Relaxed structures from a DFT study of these cases:
- an O vacancy with added Cl near the interface of amorphous Al2O3 on bixbyite In2O3(001)
- an O vacancy near the interface of amorphous Al2O3 on bixbyite In2O3(001)

They can include metastable forms and reference structures, such as a clean host or a free molecule. Learned potentials proposed many of the starting structures, and made any amorphous part.

A periodic cell (Al44ClIn48O137, charge +1), relaxed in HSE06:
230
Lattice="10.1571 0 0 0 10.1571 0 0 0 26.5713" pbc="T T T"
O 6.458 4.013 0.176
O 1.988 4.505 0.294
O 3.896 9.512 0.362
In 2.706 7.811 0.963
In 7.895 2.711 1.12
In 0.11 4.962 1.108
In 0.234 9.87 1.081
In 5.319 0.594 1.245
In 7.636 7.778 1.153
In 2.731 2.788 1.263
In 5.385 5.45 1.286
O 9.328 1.262 2.097
O 1.215 6.447 2.143
O 6.33 9.108 2.13
O 4.21 4.058 2.245
O 4.026 6.808 2.329
O 1.728 9.185 2.412
O 8.752 4.147 2.483
O 6.82 6.364 2.533
O 9.092 8.685 2.478
O 3.681 1.345 2.553
O 6.514 1.744 2.629
O 1.38 3.642 2.69
In 7.829 0.132 3.323
In 2.666 5.254 3.315
In 0.483 7.761 3.646
In 9.984 2.68 3.685
In 5.531 7.777 3.666
In 4.922 2.68 3.763
In 2.673 0.155 3.99
In 7.794 5.226 4.062
O 1.347 1.688 4.821
O 6.442 3.683 4.822
O 9.108 6.806 4.804
O 4.005 8.721 4.755
O 8.745 1.272 4.857
O 3.658 4.133 4.904
O 1.728 6.354 4.876
O 6.79 9.191 4.856
O 6.314 6.435 5.229
O 1.25 9.102 5.197
O 4.097 1.329 5.274
O 9.194 4.028 5.257
In 0.141 0.476 6.197
In 2.679 2.694 6.205
In 7.763 2.686 6.214
In 5.212 4.895 6.224
In 0.147 5.582 6.21
In 2.661 7.769 6.203
In 7.744 7.769 6.201
In 5.216 9.952 6.202
O 6.329 1.345 7.164
O 1.258 4.036 7.168
O 4.088 6.429 7.188
O 9.171 9.104 7.172
O 3.627 9.184 7.534
O 1.698 1.263 7.558
O 9.095 1.698 7.606
O 6.772 4.109 7.551
O 8.707 6.349 7.554
O 1.315 6.806 7.64
O 6.392 8.727 7.627
O 4.011 3.654 7.656
In 7.74 0.148 8.375
In 2.672 5.231 8.391
In 0.468 2.678 8.701
In 5.548 2.688 8.746
In 4.841 7.77 8.741
In 9.913 7.765 8.752
In 2.635 0.129 9.074
In 7.731 5.232 9.079
O 9.08 3.633 9.805
O 6.768 1.265 9.903
O 3.991 1.687 9.883
O 1.693 4.094 9.905
O 3.606 6.357 9.947
O 6.372 6.805 9.891
O 1.289 8.731 9.89
O 8.684 9.199 9.932
O 1.192 1.326 10.316
O 6.34 4.058 10.302
O 9.126 6.422 10.332
O 4.044 9.117 10.293
In 2.637 2.645 11.249
In 7.739 2.676 11.234
In 0.142 4.854 11.176
In 5.173 0.482 11.263
In 5.206 5.588 11.288
In 2.651 7.79 11.272
In 7.665 7.8 11.285
In 0.076 9.968 11.289
O 4.075 4.006 12.103
O 6.242 9.114 12.226
O 1.182 6.396 12.294
O 9.123 1.346 12.409
O 8.777 4.097 12.502
O 6.348 1.771 12.575
O 1.312 3.604 12.632
O 9.07 8.728 12.639
O 3.967 6.833 12.676
O 1.645 9.163 12.664
O 3.511 1.232 12.758
O 6.709 6.395 12.763
In 2.656 5.207 13.319
In 7.614 0.089 13.397
In 4.745 2.634 13.742
In 9.999 2.724 13.844
In 0.452 7.74 13.785
In 8.172 5.449 13.905
In 5.327 7.67 14.083
In 2.482 0.09 14.264
O 3.531 3.995 14.733
Cl 6.715 3.748 14.909
O 8.915 7.064 14.88
O 6.897 8.907 14.915
O 4.051 9.091 15.014
O 0.99 1.435 15.087
O 1.995 6.327 15.149
O 5.682 1.26 15.151
O 9.485 4.29 15.159
O 8.597 0.839 15.289
O 1.069 8.91 15.479
O 4.977 6.186 15.62
Al 8.029 8.127 15.975
Al 4.648 0.158 16.12
Al 10.131 0.156 16.13
Al 3.135 5.036 16.138
Al 7.087 1.028 16.171
O 3.257 1.16 16.339
O 1.627 3.943 16.499
Al 5.806 5.011 16.528
Al 0.086 4.822 16.647
Al 1.609 7.353 16.621
Al 1.865 2.145 16.748
O 9.115 9.066 17.009
O 4.52 4.049 17.195
O 0.061 6.532 17.189
O 7.05 7.538 17.309
O 6.018 10.132 17.274
O 7.363 4.957 17.385
O 2.806 6.198 17.523
O 0.617 1.062 17.55
O 7.328 2.04 17.599
O 1.446 8.45 18.1
O 9.647 3.915 18.164
Al 7.913 3.511 18.325
Al 9.859 8.151 18.415
O 2.34 2.733 18.523
Al 7.604 6.337 18.459
Al 5.926 8.292 18.548
O 4.264 8.63 18.544
Al 4.049 3.155 18.631
Al 6.521 0.873 18.811
Al 0.903 3.557 19.244
Al 2.836 5.834 19.216
Al 0.777 0.687 19.299
Al 2.741 8.734 19.274
O 4.951 1.761 19.354
O 6.156 6.631 19.393
O 8.893 6.982 19.488
O 6.844 9.419 19.55
O 6.896 3.933 19.695
O 4.02 4.553 19.742
O 9.738 9.535 19.652
O 2.431 0.234 19.855
O 1.437 5.044 19.968
O 7.701 1.439 20.112
O 0.235 2.186 20.145
O 2.519 7.253 20.276
Al 6.009 5.418 20.702
Al 8.243 9.854 20.689
Al 3.961 0.998 20.812
Al 6.56 2.604 20.969
Al 8.624 6.841 21.31
O 4.555 6.157 21.544
Al 9.303 2.264 21.593
O 3.199 2.502 21.582
Al 3.87 4.285 21.568
Al 1.696 6.223 21.63
O 5.584 1.25 21.742
O 7.427 5.678 21.74
O 5.574 3.929 21.799
O 7.88 8.404 21.813
O 3.826 9.494 21.802
O 9.215 0.539 22.04
O 10.114 6.21 22.036
O 7.827 2.968 22.142
Al 4.067 7.696 22.234
O 0.18 3.41 22.487
O 2.422 4.725 22.456
Al 1.854 2.875 22.777
O 2.434 7.398 22.843
O 1.546 0.994 22.947
Al 7.032 4.247 23.138
Al 2.994 0.007 23.212
Al 0.063 0.106 23.423
Al 10.045 4.981 23.404
Al 6.966 8.357 23.391
Al 5.771 1.222 23.492
O 5.256 7.81 23.584
O 0.161 8.603 23.97
O 6.954 10.078 23.997
O 4.156 0.944 24.139
O 6.211 2.764 24.183
O 8.518 4.727 24.184
O 6.204 5.428 24.18
O 8.002 7.443 24.454
Al 1.805 7.73 24.547
O 1.691 3.236 24.555
O 0.947 5.904 24.553
O 2.54 9.376 24.665
O 9.547 1.102 24.786
Al 4.894 6.392 24.897
O 4.138 4.608 25.214
Al 2.37 4.926 25.223
Al 7.561 5.867 25.258
Al 7.982 0.403 25.388
Al 9.5 7.835 25.42
O 3.183 6.827 25.474
Al 0.523 2.316 25.566
Al 5.287 3.296 25.584
Al 3.264 0.506 25.756
O 6.075 6.736 26.308
O 0.928 8.111 26.337
O 8.663 9.2 26.329
O 4.245 2.039 26.441
O 1.632 1.223 26.519
O 6.982 1.197 26.53
O 9.621 3.257 26.563
O 8.842 6.389 26.551

A periodic cell (Al44In48O138), relaxed in r2SCAN:
230
Lattice="10.1571 0 0 0 10.1571 0 0 0 26.5713" pbc="T T T"
O 6.47 4.03 0.125
O 1.98 4.501 0.287
O 3.89 9.491 0.351
In 2.696 7.785 0.951
In 7.885 2.707 1.112
In 0.098 4.965 1.097
In 7.614 7.769 1.141
In 0.225 9.845 1.059
In 5.307 0.588 1.244
In 2.716 2.776 1.253
In 5.371 5.446 1.279
O 9.332 1.254 2.088
O 1.219 6.445 2.139
O 6.321 9.108 2.133
O 4.212 4.042 2.232
O 4.023 6.806 2.341
O 1.734 9.184 2.408
O 8.747 4.142 2.481
O 6.816 6.353 2.531
O 9.091 8.67 2.466
O 3.682 1.343 2.551
O 6.52 1.753 2.625
O 1.381 3.643 2.689
In 7.843 0.133 3.321
In 2.674 5.255 3.32
In 0.499 7.773 3.649
In 9.989 2.678 3.686
In 5.538 7.774 3.675
In 4.938 2.688 3.768
In 2.682 0.161 3.996
In 7.812 5.235 4.067
O 1.369 1.711 4.833
O 6.465 3.689 4.829
O 9.128 6.819 4.799
O 4.022 8.735 4.763
O 8.761 1.277 4.867
O 3.678 4.15 4.909
O 1.75 6.369 4.882
O 6.811 9.201 4.852
O 6.338 6.449 5.239
O 1.271 9.117 5.21
O 4.118 1.344 5.278
O 9.23 4.04 5.261
In 0.178 0.504 6.226
In 2.707 2.716 6.227
In 7.8 2.706 6.236
In 5.242 4.909 6.246
In 0.181 5.595 6.226
In 2.693 7.787 6.224
In 7.778 7.788 6.21
In 5.251 9.977 6.211
O 6.359 1.374 7.177
O 1.295 4.059 7.208
O 4.121 6.45 7.199
O 9.21 9.125 7.174
O 8.754 6.37 7.546
O 1.749 1.289 7.583
O 9.146 1.732 7.636
O 6.82 4.135 7.559
O 6.435 8.761 7.62
O 3.668 9.217 7.551
O 4.048 3.67 7.675
O 1.362 6.825 7.654
In 7.78 0.173 8.397
In 2.71 5.251 8.443
In 0.535 2.708 8.764
In 5.595 2.714 8.782
In 4.892 7.804 8.754
In 9.973 7.794 8.763
In 2.72 0.191 9.114
In 7.791 5.26 9.091
O 9.144 3.677 9.828
O 6.444 6.842 9.833
O 6.821 1.287 9.929
O 1.364 8.778 9.878
O 8.747 9.226 9.936
O 4.046 1.755 9.952
O 1.752 4.129 9.993
O 3.665 6.394 9.967
O 6.383 4.079 10.308
O 9.219 6.446 10.322
O 4.131 9.17 10.328
O 1.294 1.379 10.363
In 5.229 0.546 11.343
In 7.825 2.726 11.255
In 0.179 4.885 11.291
In 5.27 5.626 11.296
In 2.704 7.838 11.293
In 7.757 7.796 11.28
In 0.164 10.004 11.295
In 2.711 2.699 11.387
O 4.159 4.063 12.217
O 1.266 6.451 12.292
O 6.317 9.14 12.294
O 9.253 1.398 12.366
O 6.491 1.777 12.597
O 8.797 4.131 12.566
O 6.792 6.412 12.599
O 9.136 8.777 12.624
O 4.04 6.931 12.69
O 1.701 9.2 12.676
O 1.401 3.669 12.803
O 3.674 1.355 12.879
In 7.776 0.162 13.383
In 2.756 5.316 13.385
In 0.43 7.713 13.806
In 9.976 2.735 13.942
In 5.072 2.788 13.856
In 5.506 7.854 13.928
In 7.875 5.308 14.08
In 2.561 0.113 14.262
O 6.568 3.863 14.8
O 8.876 7.021 14.773
O 4.032 4.601 14.882
O 4.129 9.094 15.02
O 7.019 9.189 15.045
O 1.069 1.403 15.094
O 8.72 0.966 15.234
O 9.345 4.219 15.241
O 1.955 6.3 15.19
O 5.723 1.309 15.251
O 6.244 6.496 15.376
O 1.121 8.883 15.489
Al 7.859 7.909 15.927
Al 5.814 4.854 16.042
Al 10.131 0.098 16.096
Al 4.671 0.189 16.146
Al 7.166 0.77 16.126
Al 2.993 4.953 16.265
O 3.288 1.178 16.416
O 1.579 3.862 16.361
Al 0.007 4.778 16.648
Al 1.545 7.355 16.629
Al 1.836 2.077 16.764
O 9.064 9.006 16.887
O 4.534 4.147 17.178
O 0.016 6.49 17.165
O 7.279 4.88 17.282
O 5.962 10.038 17.341
O 0.595 1.002 17.547
O 7.124 7.611 17.5
O 7.388 1.886 17.569
O 2.761 6.182 17.55
O 1.339 8.403 18.136
Al 7.855 3.456 18.192
O 9.631 3.863 18.159
Al 9.704 8.071 18.35
O 2.333 2.797 18.475
Al 7.448 6.199 18.452
Al 4.078 3.18 18.575
Al 5.878 8.291 18.595
O 4.188 8.539 18.566
Al 6.516 0.843 18.8
Al 0.686 0.598 19.285
O 4.941 1.769 19.343
Al 0.873 3.522 19.262
Al 2.837 5.822 19.251
Al 2.663 8.697 19.274
O 6.051 6.596 19.435
O 8.809 6.85 19.472
O 6.882 3.89 19.638
O 9.616 9.466 19.619
O 6.713 9.425 19.662
O 2.368 0.209 19.838
O 4.009 4.53 19.758
O 1.422 5.015 19.99
O 7.7 1.409 20.133
O 0.224 2.123 20.136
O 2.486 7.231 20.313
Al 5.93 5.368 20.7
Al 8.169 9.8 20.709
Al 3.923 0.971 20.779
Al 6.519 2.572 20.93
Al 8.565 6.763 21.273
Al 9.224 2.208 21.535
O 3.145 2.462 21.572
Al 3.816 4.238 21.582
O 4.489 6.094 21.595
Al 1.636 6.181 21.633
O 5.54 1.215 21.725
O 7.359 5.617 21.749
O 5.526 3.874 21.784
O 7.847 8.333 21.82
O 3.775 9.463 21.789
O 9.169 0.488 22.038
O 10.055 6.159 22.04
O 7.771 2.925 22.134
Al 4.006 7.664 22.213
O 0.115 3.355 22.462
O 2.362 4.68 22.479
Al 1.79 2.829 22.758
O 1.504 0.956 22.949
O 2.379 7.359 22.852
Al 6.99 4.215 23.115
Al 2.959 10.137 23.202
Al 0.019 0.07 23.413
Al 9.993 4.926 23.397
Al 6.93 8.299 23.385
Al 5.742 1.188 23.468
O 5.206 7.782 23.573
O 0.12 8.569 23.97
O 6.919 10.034 23.989
O 4.126 0.917 24.129
O 6.183 2.725 24.174
O 8.473 4.666 24.191
O 6.16 5.387 24.178
O 1.642 3.203 24.544
O 7.957 7.381 24.461
Al 1.765 7.707 24.545
O 0.885 5.87 24.562
O 2.51 9.349 24.665
O 9.512 1.068 24.787
Al 4.853 6.372 24.872
O 4.093 4.576 25.185
Al 2.326 4.893 25.196
Al 7.515 5.795 25.275
Al 7.944 0.37 25.377
Al 9.46 7.782 25.407
O 3.145 6.805 25.468
Al 0.489 2.279 25.556
Al 5.265 3.288 25.559
Al 3.249 0.482 25.743
O 6.03 6.729 26.298
O 0.891 8.079 26.336
O 8.626 9.162 26.312
O 4.234 2.028 26.432
O 1.616 1.198 26.509
O 6.967 1.182 26.528
O 9.611 3.242 26.56
O 8.811 6.345 26.557
